Relaxed structures: Ni(111) on SrMoO4(001) (scheelite structure)

The metal film is strained to fit the substrate, and the learned potential PET-MAD placed it. DFT then relaxed the substrate's upper half and the film's two nearest planes, with the rest of the film rigid.

The substrate's slab alone (16 Mo, 64 O and 16 Sr atoms), relaxed in r2SCAN+rVV10:
96
Lattice="10.7693 0 0 0 10.7693 0 0 0 29.7979" pbc="T T F"
O 4.562 1.513 5.5
O 9.947 1.513 5.5
O 0.825 3.875 5.501
O 6.209 3.875 5.501
O 4.562 6.898 5.5
O 9.947 6.898 5.5
O 0.825 9.26 5.501
O 6.209 9.26 5.501
Sr 2.694 0 6.461
Sr 8.079 0 6.461
Mo 0.002 2.693 6.497
Mo 5.386 2.693 6.497
Sr 2.694 5.385 6.461
Sr 8.079 5.385 6.461
Mo 0.002 8.078 6.497
Mo 5.386 8.078 6.497
O 1.297 1.846 7.415
O 6.682 1.846 7.415
O 4.092 3.539 7.417
O 9.477 3.539 7.417
O 1.297 7.231 7.415
O 6.682 7.231 7.415
O 4.092 8.924 7.417
O 9.477 8.924 7.417
O 4.119 0.786 8.418
O 9.503 0.786 8.418
O 1.269 4.599 8.419
O 6.654 4.599 8.419
O 4.119 6.171 8.418
O 9.503 6.171 8.418
O 1.269 9.984 8.419
O 6.654 9.984 8.419
Mo 0.001 -0.001 9.388
Mo 5.386 -0.001 9.388
Sr 2.693 2.692 9.389
Sr 8.078 2.692 9.389
Mo 0.001 5.384 9.388
Mo 5.386 5.384 9.388
Sr 2.693 8.077 9.389
Sr 8.078 8.077 9.389
O 0.755 1.272 10.367
O 6.14 1.272 10.367
O 4.629 4.112 10.367
O 10.014 4.112 10.367
O 0.755 6.657 10.367
O 6.14 6.657 10.367
O 4.629 9.497 10.367
O 10.014 9.497 10.367
O 3.453 1.25 11.398
O 8.837 1.25 11.398
O 1.932 4.134 11.397
O 7.316 4.134 11.397
O 3.453 6.635 11.398
O 8.837 6.635 11.398
O 1.932 9.519 11.397
O 7.316 9.519 11.397
Mo 2.693 -0.001 12.393
Mo 8.078 -0.001 12.393
Sr 0.001 2.692 12.368
Sr 5.385 2.692 12.368
Mo 2.693 5.384 12.393
Mo 8.078 5.384 12.393
Sr 0.001 8.077 12.368
Sr 5.385 8.077 12.368
O 1.425 0.8 13.353
O 6.809 0.8 13.353
O 3.962 4.584 13.352
O 9.346 4.584 13.352
O 1.425 6.184 13.353
O 6.809 6.184 13.353
O 3.962 9.969 13.352
O 9.346 9.969 13.352
O 3.984 1.836 14.338
O 9.369 1.836 14.338
O 1.403 3.548 14.336
O 6.788 3.548 14.336
O 3.984 7.221 14.338
O 9.369 7.221 14.338
O 1.403 8.933 14.336
O 6.788 8.933 14.336
Sr 0.001 0 15.302
Sr 5.386 0 15.302
Mo 2.693 2.693 15.255
Mo 8.078 2.693 15.255
Sr 0.001 5.384 15.302
Sr 5.386 5.384 15.302
Mo 2.693 8.077 15.255
Mo 8.078 8.077 15.255
O 1.863 1.52 16.255
O 7.248 1.52 16.255
O 3.521 3.867 16.255
O 8.906 3.867 16.255
O 1.863 6.905 16.255
O 7.248 6.905 16.255
O 3.521 9.252 16.255
O 8.906 9.252 16.255

The strained film alone (92 Ni atoms), relaxed in r2SCAN+rVV10:
92
Lattice="10.7693 0 0 0 10.7693 0 0 0 29.7979" pbc="T T F"
Ni 0.932 0.169 18.493
Ni 5.146 0.637 18.493
Ni 9.36 1.105 18.493
Ni 2.805 1.573 18.493
Ni 7.019 2.041 18.493
Ni 0.464 2.51 18.493
Ni 4.678 2.978 18.493
Ni 8.892 3.446 18.493
Ni 2.337 3.914 18.493
Ni 6.551 4.383 18.493
Ni 10.765 4.851 18.493
Ni 4.21 5.319 18.493
Ni 8.424 5.787 18.493
Ni 1.869 6.256 18.493
Ni 6.083 6.724 18.493
Ni 10.297 7.192 18.493
Ni 3.742 7.66 18.493
Ni 7.956 8.129 18.493
Ni 1.4 8.597 18.493
Ni 5.614 9.065 18.493
Ni 9.829 9.533 18.493
Ni 3.273 10.001 18.493
Ni 7.487 10.47 18.493
Ni 2.329 0.267 20.492
Ni 6.543 0.735 20.492
Ni 10.758 1.203 20.492
Ni 4.202 1.671 20.492
Ni 8.416 2.139 20.492
Ni 1.861 2.608 20.492
Ni 6.075 3.076 20.492
Ni 10.289 3.544 20.492
Ni 3.734 4.012 20.492
Ni 7.948 4.481 20.492
Ni 1.393 4.949 20.492
Ni 5.607 5.417 20.492
Ni 9.821 5.885 20.492
Ni 3.266 6.354 20.492
Ni 7.48 6.822 20.492
Ni 0.925 7.29 20.492
Ni 5.139 7.758 20.492
Ni 9.353 8.226 20.492
Ni 2.798 8.695 20.492
Ni 7.012 9.163 20.492
Ni 0.456 9.631 20.492
Ni 4.671 10.099 20.492
Ni 8.885 10.568 20.492
Ni 3.724 0.364 22.499
Ni 7.938 0.833 22.499
Ni 1.382 1.301 22.499
Ni 5.597 1.769 22.499
Ni 9.811 2.237 22.499
Ni 3.255 2.706 22.499
Ni 7.47 3.174 22.499
Ni 0.914 3.642 22.499
Ni 5.128 4.11 22.499
Ni 9.342 4.579 22.499
Ni 2.787 5.047 22.499
Ni 7.001 5.515 22.499
Ni 0.446 5.983 22.499
Ni 4.66 6.451 22.499
Ni 8.874 6.92 22.499
Ni 2.319 7.388 22.499
Ni 6.533 7.856 22.499
Ni 10.747 8.324 22.499
Ni 4.192 8.793 22.499
Ni 8.406 9.261 22.499
Ni 1.851 9.729 22.499
Ni 6.065 10.197 22.499
Ni 10.279 10.666 22.499
Ni 0.914 0.052 24.5
Ni 5.128 0.52 24.5
Ni 9.342 0.989 24.5
Ni 2.787 1.457 24.5
Ni 7.001 1.925 24.5
Ni 0.446 2.393 24.5
Ni 4.66 2.862 24.5
Ni 8.874 3.33 24.5
Ni 2.319 3.798 24.5
Ni 6.533 4.266 24.5
Ni 10.747 4.735 24.5
Ni 4.192 5.203 24.5
Ni 8.406 5.671 24.5
Ni 1.851 6.139 24.5
Ni 6.065 6.607 24.5
Ni 10.279 7.076 24.5
Ni 3.724 7.544 24.5
Ni 7.938 8.012 24.5
Ni 1.383 8.48 24.5
Ni 5.597 8.949 24.5
Ni 9.811 9.417 24.5
Ni 3.255 9.885 24.5
Ni 7.47 10.353 24.5
